Relaxed point defects in HfZrN (P-3m1)

Each is one defect in a periodic cell, named by the atoms that it adds and removes. Nearby atoms may have rearranged, and its site needn't be the most stable one. Unless it was free, the lattice is the bulk crystal's, which may come from another functional.

One N vacancy (Hf18N17Zr18), relaxed in r2SCAN:
53
Lattice="-9.7704 0 0 4.8852 -8.4614 0 14.6557 -8.4614 10.4188" pbc="T T T"
N -3.246 -5.622 0
N 3.246 -5.622 0
N -4.885 -2.82 0.017
N -1.639 -2.839 0
N 1.639 -2.839 0
N -6.492 0 0
N -3.279 0 0
Hf -1.633 -6.584 1.226
Hf 1.633 -6.584 1.226
Hf 0 -3.755 1.226
Hf 0 -9.4 1.272
Hf 3.22 -9.423 1.291
Hf 6.551 -9.423 1.291
Hf 4.885 -6.538 1.291
Hf -3.255 -3.762 1.272
Hf 3.255 -3.762 1.272
Zr 1.624 -10.344 3.93
Zr 4.885 -10.339 3.918
Zr 8.146 -10.344 3.93
Zr 0 -7.534 3.915
Zr 3.259 -7.523 3.918
Zr 6.511 -7.523 3.918
Zr -1.639 -4.695 3.915
Zr 1.639 -4.695 3.915
Zr 4.885 -4.696 3.93
N 3.259 -11.278 5.209
N 6.511 -11.278 5.209
N 9.77 -11.282 5.238
N 1.633 -8.461 5.209
N 4.885 -8.461 5.209
N 8.137 -8.461 5.209
N 0 -5.641 5.181
N 3.259 -5.645 5.209
N 6.511 -5.645 5.209
Zr 4.885 -12.227 6.488
Zr 8.131 -12.228 6.503
Zr 11.41 -12.228 6.503
Zr 3.259 -9.4 6.5
Zr 6.511 -9.4 6.5
Zr 9.77 -9.389 6.503
Zr 1.624 -6.579 6.488
Zr 4.885 -6.584 6.5
Zr 8.146 -6.579 6.488
Hf 6.515 -13.161 9.146
Hf 13.026 -13.161 9.146
Hf 4.885 -10.385 9.128
Hf 3.22 -7.5 9.128
Hf 6.551 -7.5 9.128
Hf 9.77 -7.523 9.146
Hf 9.77 -13.168 9.193
Hf 8.137 -10.339 9.193
Hf 11.403 -10.339 9.193
N 14.656 -14.102 10.402
